Trigonal BaAs2Te4 from first principles

BaAs2Te4 was modelled from CaBi2S4 (R-3m; itself a constructed crystal) by replacing Ca by Ba, then replacing S by Te, then replacing Bi by As.

Method
r2SCAN+rVV10: meta-GGA DFT (our DFT code), gave the structure
HSE06: hybrid DFT (VASP), at the r2SCAN+rVV10 geometry
rVV10: plane-wave DFT (our DFT code), relaxed for itself
LDA: all-electron DFT (FLEUR), at the r2SCAN+rVV10 geometry

Computing times, on virtual CPUs of a shared AMD EPYC server
Method | k-points | One run
r2SCAN+rVV10 (our DFT code) | 7×7×7 | 78 s on 1 CPU
r2SCAN+rVV10 (VASP) | 7×7×7 | not given
rVV10 (our DFT code) | 7×7×7 | 55 s on 1 CPU
LDA (FLEUR) | 7×7×7 | not given
SCAN (VASP) | 7×7×7 | not given
HSE06 (VASP) | 4×4×4 | not given
One run is the wall time to compute the 7-atom cell from scratch, at fixed geometry with those k-points, plus any analysis of its bands, orbitals and charges, which differs between methods.

Spin-orbit coupling is left out of the properties listed below, though the crystal holds Te.

Properties
Property | Method and value
Band gap (eV) | r2SCAN+rVV10 gives 0.37, HSE06 gives 0.60, rVV10 gives 0.08, LDA gives 0.13
Formation energy (eV/atom) | r2SCAN+rVV10 gives −0.437, rVV10 gives −0.393
Volume per atom (Å³) | r2SCAN+rVV10 gives 31.75, rVV10 gives 33.22
Bulk modulus (GPa) | rVV10 gives 38
Harmonic-mean electron mass (m_e) | r2SCAN+rVV10 gives 0.132
Harmonic-mean hole mass (m_e) | r2SCAN+rVV10 gives 0.30
Shear modulus (GPa) | rVV10 gives 22
Debye temperature from elasticity (K) | rVV10 gives 201
Highest TO phonon at Γ (cm⁻¹) | r2SCAN+rVV10 gives 194, rVV10 gives 176

In r2SCAN+rVV10 the gap is indirect; the valence edge is mainly Te p; the conduction edge is mainly As p and Te s.

Stability
At 0 K, r2SCAN+rVV10 finds no imaginary vibration at the zone centre.

Structure
Trigonal, R-3m (No. 166, hexagonal axes), with a = 4.257 Å, c = 42.478 Å
Te 6c (0, 0, 0.1329), 6c (0, 0, 0.2776)
Ba 3a (0, 0, 0)
As 6c (0, 0, 0.4313)

Ba has 6 Te at 3.41 Å.